Relaxed structures from a DFT study of an adlayer of IrCp on Ir(211)

They can include metastable forms and reference structures, such as a clean host or a free molecule. Learned potentials proposed many of the starting structures, and made any amorphous part.

A slab (C25H25Ir125), relaxed in rev-vdW-DF2 with the first 60 atoms held:
175
Lattice="13.643 0 0 -2.7286 13.3674 0 0 0 27.5" pbc="T T F"
Ir 6.822 0 6
Ir -0.273 1.337 6
Ir 6.276 2.674 6
Ir -0.819 4.01 6
Ir 5.73 5.347 6
Ir -1.364 6.684 6
Ir 5.184 8.02 6
Ir -1.91 9.357 6
Ir 4.639 10.694 6
Ir -2.456 12.031 6
Ir 2.183 0.446 6.788
Ir 8.732 1.782 6.788
Ir 1.637 3.119 6.788
Ir 8.186 4.456 6.788
Ir 1.091 5.792 6.788
Ir 7.64 7.129 6.788
Ir 0.546 8.466 6.788
Ir 7.094 9.803 6.788
Ir 0 11.139 6.788
Ir 6.549 12.476 6.788
Ir 11.187 0.891 7.575
Ir 4.093 2.228 7.575
Ir 10.642 3.565 7.575
Ir 3.547 4.901 7.575
Ir 10.096 6.238 7.575
Ir 3.002 7.575 7.575
Ir 9.55 8.912 7.575
Ir 2.456 10.248 7.575
Ir 9.004 11.585 7.575
Ir 1.91 12.922 7.575
Ir 0 0 8.363
Ir 6.549 1.337 8.363
Ir -0.546 2.674 8.363
Ir 6.003 4.01 8.363
Ir -1.091 5.347 8.363
Ir 5.457 6.684 8.363
Ir -1.637 8.02 8.363
Ir 4.912 9.357 8.363
Ir -2.183 10.694 8.363
Ir 4.366 12.031 8.363
Ir 9.004 0.446 9.151
Ir 1.91 1.782 9.151
Ir 8.459 3.119 9.151
Ir 1.364 4.456 9.151
Ir 7.913 5.792 9.151
Ir 0.819 7.129 9.151
Ir 7.367 8.466 9.151
Ir 0.273 9.803 9.151
Ir 6.822 11.139 9.151
Ir -0.273 12.476 9.151
Ir 4.366 0.891 9.938
Ir 10.914 2.228 9.938
Ir 3.82 3.565 9.938
Ir 10.369 4.901 9.938
Ir 3.274 6.238 9.938
Ir 9.823 7.575 9.938
Ir 2.729 8.912 9.938
Ir 9.277 10.248 9.938
Ir 2.183 11.585 9.938
Ir 8.732 12.922 9.938
Ir 6.795 0.003 10.713
Ir 13.347 1.33 10.721
Ir 6.268 2.659 10.699
Ir 12.801 4.003 10.719
Ir 5.703 5.343 10.718
Ir 12.264 6.667 10.698
Ir 5.159 8.018 10.696
Ir 11.702 9.353 10.723
Ir 4.618 10.691 10.718
Ir 11.176 12.024 10.693
Ir 2.15 0.446 11.503
Ir 8.718 1.776 11.457
Ir 1.612 3.116 11.465
Ir 8.146 4.447 11.462
Ir 1.059 5.788 11.46
Ir 7.595 7.121 11.467
Ir 0.501 8.457 11.466
Ir 7.05 9.807 11.478
Ir -0.047 11.137 11.485
Ir 6.513 12.47 11.476
Ir 3.545 4.897 12.239
Ir 9.536 8.923 12.236
Ir 2.421 10.249 12.242
Ir 11.18 0.898 12.281
Ir 4.097 2.241 12.259
Ir 10.654 3.536 12.282
Ir 10.082 6.233 12.262
Ir 3.017 7.581 12.267
Ir 8.985 11.595 12.297
Ir 1.897 12.919 12.273
Ir 6.562 1.341 13.136
Ir -0.525 2.698 13.14
Ir 5.997 3.983 13.147
Ir -1.088 5.343 13.115
Ir -1.633 7.996 13.133
Ir 10.862 13.323 13.051
Ir 5.466 6.71 13.16
Ir 4.921 9.34 13.163
Ir -2.168 10.721 13.173
Ir 4.354 12.052 13.156
Ir 8.989 0.447 13.779
Ir 8.442 3.12 13.779
Ir 1.371 4.487 13.793
Ir 7.89 5.786 13.803
Ir 0.822 7.112 13.784
Ir 7.385 8.475 13.798
Ir 0.253 9.789 13.814
Ir 6.802 11.144 13.834
Ir 1.887 1.798 13.894
Ir -0.296 12.506 13.909
Ir 4.321 0.886 14.493
Ir 3.753 3.593 14.517
Ir 10.277 4.908 14.489
Ir 3.219 6.229 14.529
Ir 9.753 7.553 14.498
Ir 2.657 8.898 14.518
Ir 9.22 10.213 14.528
Ir 2.102 11.542 14.51
Ir 10.838 2.257 14.633
Ir 8.724 12.924 14.643
Ir -0.185 1.195 15.346
Ir 5.652 5.309 15.411
Ir 11.621 9.261 15.398
Ir 4.486 10.688 15.418
Ir 2.284 0.672 16.194
C 10.3 1.412 16.564
H 8.417 5.64 16.606
C 11.133 0.173 16.706
H 9.218 1.417 16.715
H 0.472 8.303 16.727
H 6.096 12.767 16.72
C 11.13 2.574 16.758
H -0.099 10.956 16.805
C 7.372 5.521 16.883
H 6.657 7.642 16.917
H 7.022 10.225 16.928
H 7.13 3.287 17.017
C -0.492 8.741 16.983
C -0.79 10.15 17.039
C 5.514 11.9 16.997
C 12.487 2.105 17.086
H 10.759 3.541 17.1
C 6.696 4.279 17.119
C 6.434 6.591 17.077
C 5.996 10.545 17.096
C 12.468 0.662 17.16
H 11.833 6.94 17.238
C 11.949 8.021 17.25
H 3.478 12.783 17.228
H 4.933 1.49 17.285
C 4.115 11.905 17.257
H 7.991 12.687 17.256
C 4.88 9.711 17.415
C 11.467 10.305 17.359
H 10.924 11.243 17.432
C 5.348 4.585 17.492
C 5.182 6.014 17.47
C 10.902 8.986 17.47
C 3.714 10.544 17.494
C 3.948 1.173 17.623
H -0.448 2.769 17.583
H 4.89 8.638 17.561
H 4.26 6.543 17.697
H 9.863 8.754 17.689
H 2.707 10.197 17.713
H 13.085 0.053 17.818
H 2.78 3.111 17.765
H 4.591 3.865 17.771
H 1.419 12.301 17.758
C 2.828 2.033 17.89
C 0.804 13.188 17.87
C 1.742 1.208 18.312
C -0.56 13.21 18.301
H 0.769 1.565 18.628
H -1.141 12.352 18.619

A slab (C25H25Ir125), relaxed in rev-vdW-DF2 with the first 60 atoms held:
175
Lattice="13.643 0 0 -2.7286 13.3674 0 0 0 27.5" pbc="T T F"
Ir 6.822 0 6
Ir -0.273 1.337 6
Ir 6.276 2.674 6
Ir -0.819 4.01 6
Ir 5.73 5.347 6
Ir -1.364 6.684 6
Ir 5.184 8.02 6
Ir -1.91 9.357 6
Ir 4.639 10.694 6
Ir -2.456 12.031 6
Ir 2.183 0.446 6.788
Ir 8.732 1.782 6.788
Ir 1.637 3.119 6.788
Ir 8.186 4.456 6.788
Ir 1.091 5.792 6.788
Ir 7.64 7.129 6.788
Ir 0.546 8.466 6.788
Ir 7.094 9.803 6.788
Ir 0 11.139 6.788
Ir 6.549 12.476 6.788
Ir 11.187 0.891 7.575
Ir 4.093 2.228 7.575
Ir 10.642 3.565 7.575
Ir 3.547 4.901 7.575
Ir 10.096 6.238 7.575
Ir 3.002 7.575 7.575
Ir 9.55 8.912 7.575
Ir 2.456 10.248 7.575
Ir 9.004 11.585 7.575
Ir 1.91 12.922 7.575
Ir 0 0 8.363
Ir 6.549 1.337 8.363
Ir -0.546 2.674 8.363
Ir 6.003 4.01 8.363
Ir -1.091 5.347 8.363
Ir 5.457 6.684 8.363
Ir -1.637 8.02 8.363
Ir 4.912 9.357 8.363
Ir -2.183 10.694 8.363
Ir 4.366 12.031 8.363
Ir 9.004 0.446 9.151
Ir 1.91 1.782 9.151
Ir 8.459 3.119 9.151
Ir 1.364 4.456 9.151
Ir 7.913 5.792 9.151
Ir 0.819 7.129 9.151
Ir 7.367 8.466 9.151
Ir 0.273 9.803 9.151
Ir 6.822 11.139 9.151
Ir -0.273 12.476 9.151
Ir 4.366 0.891 9.938
Ir 10.914 2.228 9.938
Ir 3.82 3.565 9.938
Ir 10.369 4.901 9.938
Ir 3.274 6.238 9.938
Ir 9.823 7.575 9.938
Ir 2.729 8.912 9.938
Ir 9.277 10.248 9.938
Ir 2.183 11.585 9.938
Ir 8.732 12.922 9.938
Ir 6.796 0.002 10.69
Ir 13.354 1.323 10.707
Ir 6.252 2.668 10.723
Ir 12.799 4.004 10.721
Ir 5.709 5.344 10.71
Ir 12.257 6.68 10.699
Ir 5.158 8.017 10.72
Ir 11.705 9.355 10.724
Ir 4.626 10.684 10.681
Ir 11.166 12.039 10.707
Ir 2.159 0.436 11.462
Ir 8.699 1.777 11.476
Ir 1.599 3.111 11.474
Ir 8.154 4.453 11.466
Ir 1.052 5.784 11.474
Ir 7.609 7.121 11.466
Ir 0.504 8.467 11.475
Ir 7.056 9.796 11.476
Ir -0.039 11.134 11.472
Ir 6.513 12.472 11.496
Ir 10.637 3.562 12.238
Ir 9.545 8.915 12.239
Ir 11.171 0.891 12.276
Ir 4.103 2.225 12.279
Ir 3.552 4.907 12.307
Ir 10.112 6.243 12.268
Ir 3.006 7.583 12.278
Ir 2.429 10.243 12.268
Ir 8.993 11.575 12.274
Ir 1.902 12.924 12.259
Ir 4.329 12.015 12.994
Ir 13.627 0.002 13.133
Ir 6.562 1.355 13.116
Ir 6.007 4.007 13.105
Ir 5.46 6.69 13.104
Ir 4.931 9.34 13.106
Ir 13.098 2.659 13.161
Ir -1.09 5.359 13.163
Ir -1.621 8 13.171
Ir -2.168 10.728 13.166
Ir 1.887 1.757 13.783
Ir 8.464 3.146 13.801
Ir 1.357 4.452 13.829
Ir 7.905 5.795 13.792
Ir 0.81 7.125 13.788
Ir 7.39 8.445 13.801
Ir 0.267 9.813 13.815
Ir -0.262 12.499 13.799
Ir 8.967 0.458 13.918
Ir 6.796 11.111 13.917
Ir 10.844 2.244 14.517
Ir 3.741 3.515 14.548
Ir 10.301 4.891 14.525
Ir 9.77 7.567 14.53
Ir 9.229 10.206 14.518
Ir 8.656 12.903 14.514
Ir 4.285 0.886 14.611
Ir 3.197 6.261 14.558
Ir 2.652 8.891 14.595
Ir 2.184 11.596 14.553
Ir 4.55 10.704 15.334
Ir 4.019 13.31 15.342
Ir 12.706 3.963 15.426
Ir 11.633 9.379 15.421
Ir 6.476 12.473 16.199
C 4.625 3.068 16.461
H 6.409 4.46 16.503
H 5.997 6.64 16.537
C 3.786 7.1 16.472
C 4.59 1.58 16.627
C 6.029 3.446 16.626
C 3.095 8.422 16.643
H 0.632 10.225 16.633
H 1.591 3.069 16.748
C 5.204 7.377 16.656
H 1.035 5.716 16.835
C 6.797 2.351 16.923
C -0.38 9.93 16.9
H -1.475 11.895 16.886
C 5.979 1.131 16.957
C 0.629 3.508 17.002
H 3.88 3.663 17.027
C 0.329 4.916 17.05
H 3.372 6.229 17.018
C 5.406 8.7 16.982
C 4.136 9.43 17.016
H 7.878 2.377 17.067
H -0.22 7.7 17.095
C -1.493 10.821 17.059
H 3.759 1.145 17.199
H 2.151 8.431 17.202
C -0.834 8.592 17.164
H 6.384 9.135 17.18
H 9.326 12.762 17.155
H 12.981 1.703 17.328
C -0.564 2.785 17.301
C 12.591 5.065 17.379
C 12.032 3.749 17.518
H 12.039 5.992 17.478
C 11.423 8.658 17.52
C 11.019 10.036 17.454
C 8.298 12.691 17.508
H 10.35 1.472 17.556
H 10.031 10.419 17.678
H 6.078 0.427 17.798
C 10.133 0.426 17.753
H 10.996 3.539 17.769
H 10.777 7.825 17.786
H 3.901 10.123 17.836
H 7.986 10.469 17.764
C 7.601 11.481 17.851
C 6.297 11.84 18.324
C 6.179 13.269 18.269
H 8.048 0.487 18.577
H 5.542 11.149 18.686

A slab (C30H30Ir126), relaxed in rev-vdW-DF2 with the first 60 atoms held:
186
Lattice="13.643 0 0 -2.7286 13.3674 0 0 0 27.5" pbc="T T F"
Ir 6.822 0 6
Ir -0.273 1.337 6
Ir 6.276 2.674 6
Ir -0.819 4.01 6
Ir 5.73 5.347 6
Ir -1.364 6.684 6
Ir 5.184 8.02 6
Ir -1.91 9.357 6
Ir 4.639 10.694 6
Ir -2.456 12.031 6
Ir 2.183 0.446 6.788
Ir 8.732 1.782 6.788
Ir 1.637 3.119 6.788
Ir 8.186 4.456 6.788
Ir 1.091 5.792 6.788
Ir 7.64 7.129 6.788
Ir 0.546 8.466 6.788
Ir 7.094 9.803 6.788
Ir 0 11.139 6.788
Ir 6.549 12.476 6.788
Ir 11.187 0.891 7.575
Ir 4.093 2.228 7.575
Ir 10.642 3.565 7.575
Ir 3.547 4.901 7.575
Ir 10.096 6.238 7.575
Ir 3.002 7.575 7.575
Ir 9.55 8.912 7.575
Ir 2.456 10.248 7.575
Ir 9.004 11.585 7.575
Ir 1.91 12.922 7.575
Ir 0 0 8.363
Ir 6.549 1.337 8.363
Ir -0.546 2.674 8.363
Ir 6.003 4.01 8.363
Ir -1.091 5.347 8.363
Ir 5.457 6.684 8.363
Ir -1.637 8.02 8.363
Ir 4.912 9.357 8.363
Ir -2.183 10.694 8.363
Ir 4.366 12.031 8.363
Ir 9.004 0.446 9.151
Ir 1.91 1.782 9.151
Ir 8.459 3.119 9.151
Ir 1.364 4.456 9.151
Ir 7.913 5.792 9.151
Ir 0.819 7.129 9.151
Ir 7.367 8.466 9.151
Ir 0.273 9.803 9.151
Ir 6.822 11.139 9.151
Ir -0.273 12.476 9.151
Ir 4.366 0.891 9.938
Ir 10.914 2.228 9.938
Ir 3.82 3.565 9.938
Ir 10.369 4.901 9.938
Ir 3.274 6.238 9.938
Ir 9.823 7.575 9.938
Ir 2.729 8.912 9.938
Ir 9.277 10.248 9.938
Ir 2.183 11.585 9.938
Ir 8.732 12.922 9.938
Ir 13.356 1.323 10.697
Ir 6.251 2.673 10.706
Ir 12.797 4.005 10.718
Ir 5.713 5.348 10.695
Ir 12.26 6.675 10.698
Ir 5.158 8.017 10.717
Ir 11.702 9.352 10.725
Ir 4.622 10.689 10.7
Ir 11.167 12.033 10.706
Ir 4.063 13.363 10.698
Ir 2.158 0.432 11.46
Ir 8.709 1.774 11.471
Ir 1.594 3.105 11.469
Ir 8.162 4.458 11.475
Ir 1.057 5.786 11.469
Ir 7.62 7.127 11.478
Ir 0.508 8.463 11.475
Ir 7.068 9.807 11.492
Ir -0.042 11.129 11.475
Ir 6.511 12.46 11.519
Ir 11.178 0.889 12.242
Ir 10.63 3.578 12.239
Ir 9.531 8.907 12.246
Ir 4.096 2.228 12.259
Ir 3.527 4.877 12.3
Ir 10.115 6.242 12.279
Ir 3.006 7.578 12.272
Ir 2.429 10.233 12.295
Ir 9.005 11.572 12.277
Ir 1.892 12.928 12.27
Ir 13.623 -0.001 13.129
Ir 6.57 1.366 13.068
Ir 13.095 2.657 13.135
Ir 6.01 4.006 13.087
Ir 5.47 6.695 13.092
Ir 12.01 7.985 13.14
Ir 4.945 9.364 13.106
Ir 4.353 12.049 13.133
Ir 12.549 5.352 13.169
Ir 11.439 10.699 13.174
Ir 1.897 1.746 13.768
Ir 8.466 3.129 13.78
Ir 1.336 4.447 13.806
Ir 7.836 5.777 13.816
Ir 0.824 7.117 13.787
Ir 7.372 8.456 13.783
Ir 0.239 9.789 13.815
Ir -0.304 12.476 13.792
Ir 8.965 0.484 13.876
Ir 6.783 11.133 14.005
Ir 10.838 2.214 14.495
Ir 3.78 3.582 14.53
Ir 3.258 6.165 14.522
Ir 2.117 11.562 14.54
Ir 8.691 12.968 14.531
Ir 4.263 0.852 14.614
Ir 10.35 4.856 14.597
Ir 9.766 7.585 14.58
Ir 2.683 8.863 14.625
Ir 9.212 10.218 14.618
Ir 6.682 0.02 15.366
Ir 12.748 3.896 15.426
Ir 11.657 9.297 15.398
Ir 4.497 10.696 15.369
H 7.023 2.838 16.086
C 4.852 2.163 16.235
Ir 8.729 5.93 16.245
C 3.803 7.931 16.237
H 4.094 6.838 16.292
C 6.34 2.038 16.372
Ir 7.962 11.552 16.438
H 1.578 2.65 16.526
H 4.353 3.131 16.538
H 5.926 8.732 16.521
C 4.859 8.955 16.55
C 4.316 0.891 16.747
H -0.031 7.615 16.73
H 0.478 10.306 16.706
C 0.671 3.139 16.874
C 2.585 8.387 16.896
H 12.848 1.447 16.991
H 1.296 5.294 16.956
C -0.721 8.408 16.997
C -0.468 9.831 16.951
C 13.063 2.503 17.131
C 0.512 4.553 17.095
H 6.181 4.688 17.112
H 1.732 7.748 17.082
C 5.493 0.119 17.247
H 3.339 0.797 17.229
C -1.695 10.511 17.245
H -1.85 11.587 17.246
C 6.659 0.972 17.275
C 11.555 8.212 17.338
H 10.039 0.851 17.416
H 11.025 7.264 17.378
C 4.234 9.929 17.435
C 12.123 3.527 17.505
C -0.834 4.792 17.505
C 7.063 5.152 17.545
C 10.946 9.504 17.464
H 6.454 7.309 17.645
C 2.863 9.575 17.602
H 9.888 9.682 17.599
H 5.444 12.323 17.722
H 8.483 3.43 17.831
H 11.077 3.369 17.752
H 12.379 5.752 17.764
C 7.21 6.55 17.811
H 2.653 12.582 17.845
C 7.476 13.228 17.836
H 7.539 0.888 17.911
C 8.281 4.495 17.913
C 6.484 12.216 18.004
H 4.733 10.578 18.144
H 2.15 10.128 18.213
C 8.741 12.661 18.209
H 9.703 13.166 18.217
C 8.533 6.769 18.31
C 9.194 5.497 18.387
C 7.12 11.034 18.514
H 8.947 7.726 18.615
C 8.509 11.316 18.645
H 10.195 5.32 18.772
H 6.644 10.089 18.76
H 9.253 10.662 19.087

A slab (C30H30Ir126), relaxed in rev-vdW-DF2 with the first 60 atoms held:
186
Lattice="13.643 0 0 -2.7286 13.3674 0 0 0 27.5" pbc="T T F"
Ir 6.822 0 6
Ir -0.273 1.337 6
Ir 6.276 2.674 6
Ir -0.819 4.01 6
Ir 5.73 5.347 6
Ir -1.364 6.684 6
Ir 5.184 8.02 6
Ir -1.91 9.357 6
Ir 4.639 10.694 6
Ir -2.456 12.031 6
Ir 2.183 0.446 6.788
Ir 8.732 1.782 6.788
Ir 1.637 3.119 6.788
Ir 8.186 4.456 6.788
Ir 1.091 5.792 6.788
Ir 7.64 7.129 6.788
Ir 0.546 8.466 6.788
Ir 7.094 9.803 6.788
Ir 0 11.139 6.788
Ir 6.549 12.476 6.788
Ir 11.187 0.891 7.575
Ir 4.093 2.228 7.575
Ir 10.642 3.565 7.575
Ir 3.547 4.901 7.575
Ir 10.096 6.238 7.575
Ir 3.002 7.575 7.575
Ir 9.55 8.912 7.575
Ir 2.456 10.248 7.575
Ir 9.004 11.585 7.575
Ir 1.91 12.922 7.575
Ir 0 0 8.363
Ir 6.549 1.337 8.363
Ir -0.546 2.674 8.363
Ir 6.003 4.01 8.363
Ir -1.091 5.347 8.363
Ir 5.457 6.684 8.363
Ir -1.637 8.02 8.363
Ir 4.912 9.357 8.363
Ir -2.183 10.694 8.363
Ir 4.366 12.031 8.363
Ir 9.004 0.446 9.151
Ir 1.91 1.782 9.151
Ir 8.459 3.119 9.151
Ir 1.364 4.456 9.151
Ir 7.913 5.792 9.151
Ir 0.819 7.129 9.151
Ir 7.367 8.466 9.151
Ir 0.273 9.803 9.151
Ir 6.822 11.139 9.151
Ir -0.273 12.476 9.151
Ir 4.366 0.891 9.938
Ir 10.914 2.228 9.938
Ir 3.82 3.565 9.938
Ir 10.369 4.901 9.938
Ir 3.274 6.238 9.938
Ir 9.823 7.575 9.938
Ir 2.729 8.912 9.938
Ir 9.277 10.248 9.938
Ir 2.183 11.585 9.938
Ir 8.732 12.922 9.938
Ir 13.356 1.325 10.701
Ir 6.251 2.666 10.715
Ir 12.796 4.006 10.715
Ir 5.713 5.338 10.698
Ir 12.26 6.68 10.701
Ir 5.159 8.019 10.714
Ir 11.705 9.354 10.723
Ir 4.618 10.689 10.699
Ir 11.168 12.036 10.704
Ir 4.066 13.364 10.717
Ir 2.167 0.436 11.457
Ir 8.707 1.78 11.467
Ir 1.597 3.113 11.46
Ir 8.161 4.452 11.477
Ir 1.052 5.796 11.468
Ir 7.618 7.12 11.466
Ir 0.509 8.47 11.486
Ir 7.067 9.799 11.465
Ir -0.033 11.132 11.476
Ir 6.509 12.469 11.51
Ir 10.626 3.573 12.246
Ir 9.55 8.896 12.243
Ir 11.18 0.893 12.263
Ir 4.097 2.215 12.271
Ir 3.515 4.925 12.284
Ir 10.116 6.243 12.276
Ir 3 7.592 12.268
Ir 2.422 10.26 12.321
Ir 8.998 11.568 12.264
Ir 1.908 12.917 12.3
Ir 13.627 0.004 13.134
Ir 6.568 1.349 13.121
Ir 13.096 2.661 13.145
Ir 6.004 3.992 13.112
Ir 5.462 6.679 13.07
Ir 4.936 9.35 13.069
Ir 4.335 11.985 13.109
Ir -1.095 5.367 13.16
Ir 12.008 7.997 13.17
Ir -2.182 10.725 13.17
Ir 1.888 1.776 13.762
Ir 8.458 3.107 13.787
Ir 1.329 4.456 13.795
Ir 7.833 5.776 13.791
Ir 0.819 7.124 13.79
Ir 7.377 8.466 13.766
Ir 0.24 9.816 13.827
Ir -0.305 12.491 13.779
Ir 8.979 0.448 13.918
Ir 6.806 11.107 13.937
Ir 10.852 2.233 14.507
Ir 3.726 3.582 14.478
Ir 3.277 6.169 14.549
Ir 9.222 10.193 14.509
Ir 8.68 12.898 14.496
Ir 4.282 0.947 14.606
Ir 10.359 4.854 14.582
Ir 9.742 7.565 14.608
Ir 2.656 8.924 14.611
Ir 2.137 11.63 14.715
Ir 12.734 3.934 15.436
Ir 11.601 9.355 15.423
Ir 4.599 10.588 15.444
Ir 4.1 13.307 15.384
H 6.028 8.01 15.89
C 3.769 7.779 16.078
Ir 8.688 5.815 16.214
C 5.093 8.458 16.229
Ir 6.553 12.533 16.211
H 3.701 6.657 16.386
C 3.692 0.3 16.562
H 1.723 3.109 16.619
H 0.582 10.05 16.608
H 2.609 0.308 16.705
C 4.529 1.468 16.7
H 6.431 4.022 16.749
C 2.801 8.684 16.726
H 1.086 5.712 16.808
C 1.783 12.432 16.764
C 0.755 3.496 16.927
H -0.304 7.54 16.943
C -0.422 9.779 16.911
H 4.159 2.456 16.986
C 0.409 4.89 17.032
C 5.887 1.018 17.067
C -0.894 8.436 17.102
C -1.517 10.679 17.145
H -1.488 11.762 17.053
H 9.452 12.607 17.088
H 10.712 1.509 17.239
H 1.912 8.312 17.24
C 5.001 9.472 17.23
C 3.121 12.953 17.22
H 13.188 1.635 17.252
C -0.396 2.721 17.254
C 7.139 4.63 17.311
C 3.601 9.79 17.313
C -0.957 4.979 17.431
H 1.332 11.64 17.375
H 6.071 6.597 17.472
C 11.368 8.501 17.471
C 10.985 9.887 17.495
C 8.433 12.685 17.464
C 10.394 0.531 17.588
H 6.577 1.686 17.585
H 8.879 3.243 17.598
C 12.181 3.641 17.553
H 12.104 5.88 17.584
H 10.7 7.659 17.638
C 6.959 6.005 17.668
H 9.997 10.265 17.735
C 8.442 4.227 17.753
H 11.171 3.386 17.858
H 5.812 9.822 17.858
H 3.724 12.419 17.95
H 3.175 10.484 18.034
H 7.898 10.556 17.98
C 7.62 11.607 17.951
C 9.136 0.213 18.183
C 8.157 6.464 18.303
H 8.347 0.915 18.434
C 9.073 5.36 18.374
C 6.376 12.164 18.401
H 8.326 7.463 18.701
H 10.056 5.374 18.838
H 5.563 11.617 18.871

A slab (C30H30Ir126), relaxed in rev-vdW-DF2 with the first 60 atoms held:
186
Lattice="13.643 0 0 -2.7286 13.3674 0 0 0 27.5" pbc="T T F"
Ir 6.822 0 6
Ir -0.273 1.337 6
Ir 6.276 2.674 6
Ir -0.819 4.01 6
Ir 5.73 5.347 6
Ir -1.364 6.684 6
Ir 5.184 8.02 6
Ir -1.91 9.357 6
Ir 4.639 10.694 6
Ir -2.456 12.031 6
Ir 2.183 0.446 6.788
Ir 8.732 1.782 6.788
Ir 1.637 3.119 6.788
Ir 8.186 4.456 6.788
Ir 1.091 5.792 6.788
Ir 7.64 7.129 6.788
Ir 0.546 8.466 6.788
Ir 7.094 9.803 6.788
Ir 0 11.139 6.788
Ir 6.549 12.476 6.788
Ir 11.187 0.891 7.575
Ir 4.093 2.228 7.575
Ir 10.642 3.565 7.575
Ir 3.547 4.901 7.575
Ir 10.096 6.238 7.575
Ir 3.002 7.575 7.575
Ir 9.55 8.912 7.575
Ir 2.456 10.248 7.575
Ir 9.004 11.585 7.575
Ir 1.91 12.922 7.575
Ir 0 0 8.363
Ir 6.549 1.337 8.363
Ir -0.546 2.674 8.363
Ir 6.003 4.01 8.363
Ir -1.091 5.347 8.363
Ir 5.457 6.684 8.363
Ir -1.637 8.02 8.363
Ir 4.912 9.357 8.363
Ir -2.183 10.694 8.363
Ir 4.366 12.031 8.363
Ir 9.004 0.446 9.151
Ir 1.91 1.782 9.151
Ir 8.459 3.119 9.151
Ir 1.364 4.456 9.151
Ir 7.913 5.792 9.151
Ir 0.819 7.129 9.151
Ir 7.367 8.466 9.151
Ir 0.273 9.803 9.151
Ir 6.822 11.139 9.151
Ir -0.273 12.476 9.151
Ir 4.366 0.891 9.938
Ir 10.914 2.228 9.938
Ir 3.82 3.565 9.938
Ir 10.369 4.901 9.938
Ir 3.274 6.238 9.938
Ir 9.823 7.575 9.938
Ir 2.729 8.912 9.938
Ir 9.277 10.248 9.938
Ir 2.183 11.585 9.938
Ir 8.732 12.922 9.938
Ir 6.795 0.004 10.713
Ir 13.348 1.329 10.719
Ir 6.263 2.662 10.7
Ir 12.803 4.001 10.713
Ir 5.706 5.347 10.716
Ir 12.267 6.664 10.675
Ir 5.164 8.018 10.704
Ir 11.701 9.35 10.714
Ir 4.619 10.692 10.721
Ir 11.171 12.017 10.706
Ir 2.152 0.444 11.503
Ir 8.714 1.777 11.453
Ir 1.617 3.121 11.467
Ir 8.146 4.458 11.462
Ir 1.064 5.795 11.482
Ir 7.608 7.136 11.469
Ir 0.515 8.465 11.465
Ir 7.053 9.81 11.485
Ir -0.034 11.13 11.477
Ir 6.511 12.469 11.48
Ir 3.541 4.91 12.248
Ir 11.18 0.906 12.288
Ir 4.093 2.232 12.257
Ir 10.647 3.543 12.271
Ir 10.076 6.242 12.259
Ir 3.024 7.579 12.279
Ir 9.533 8.933 12.267
Ir 2.428 10.226 12.253
Ir 8.97 11.602 12.327
Ir 1.906 12.903 12.272
Ir 6.553 1.347 13.138
Ir -0.523 2.693 13.133
Ir 6.003 3.999 13.127
Ir 12.547 5.328 13.097
Ir 12.007 7.989 13.076
Ir -2.179 10.736 13.094
Ir 10.862 13.327 13.062
Ir 5.495 6.73 13.164
Ir 4.897 9.341 13.164
Ir 4.351 12.059 13.175
Ir 8.975 0.465 13.78
Ir 8.438 3.128 13.765
Ir 1.374 4.454 13.789
Ir 7.91 5.81 13.815
Ir 0.741 7.105 13.778
Ir 7.396 8.485 13.806
Ir 6.796 11.153 13.834
Ir 1.884 1.788 13.908
Ir 0.224 9.808 13.851
Ir -0.298 12.48 13.895
Ir 4.319 0.873 14.492
Ir 3.761 3.552 14.509
Ir 10.288 4.926 14.485
Ir 9.828 7.558 14.533
Ir 2.113 11.518 14.514
Ir 10.844 2.297 14.622
Ir 3.327 6.176 14.566
Ir 2.601 8.86 14.612
Ir 8.683 12.985 14.635
Ir 9.214 10.23 14.655
Ir 11.685 9.287 15.284
Ir -0.21 1.226 15.365
Ir 5.667 5.241 15.43
Ir 4.475 10.66 15.419
Ir 2.226 0.569 16.167
Ir 1.586 6.924 16.175
C 10.248 1.558 16.546
H -0.431 4.845 16.535
H -2.27 11.65 16.544
H 8.251 4.197 16.551
H 7.102 11.178 16.616
C 11.007 0.277 16.682
H 9.167 1.605 16.697
H 6.152 8.683 16.726
C 11.144 2.667 16.754
C 9.449 10.494 16.794
C 10.92 10.682 16.763
C 7.303 4.613 16.888
H 7.753 6.81 16.943
C 6.098 10.918 16.915
H 5.987 2.803 17.041
C 5.595 9.576 16.995
C 12.467 2.118 17.116
H 10.83 3.661 17.08
C 6.109 3.878 17.148
C 0.143 5.54 17.147
C 7.03 6.011 17.093
H -1.172 7.341 17.15
H 8.859 11.359 17.096
H 5.045 0.283 17.192
C 12.366 0.682 17.159
C 5.032 11.825 17.245
H 7.771 12.856 17.25
H 5.093 12.91 17.259
C 4.221 9.645 17.394
C 11.533 9.575 17.443
H 0.644 11.52 17.424
C 4.017 0.309 17.546
C 5.093 4.829 17.518
C 5.671 6.142 17.508
C -0.25 6.874 17.48
H 3.536 8.805 17.5
C 3.876 11.034 17.541
H 2.01 4.388 17.583
C 9.241 9.256 17.56
H -0.453 2.714 17.677
C 1.45 5.314 17.694
C 0.414 12.55 17.689
H 12.944 0.036 17.817
H 4.066 4.605 17.785
H 5.149 7.058 17.759
H 8.261 8.844 17.796
H 2.902 11.411 17.837
C 3.28 1.488 17.915
H 3.667 2.501 17.907
C 10.445 8.716 17.923
H -1.114 9.587 17.891
C 0.817 7.486 18.213
C -0.842 13.024 18.188
C 1.967 1.084 18.322
C 1.868 6.514 18.365
H 10.589 7.781 18.464
H -1.686 12.395 18.452
H 0.828 8.497 18.614
H 1.187 1.737 18.703
H 2.799 6.658 18.908
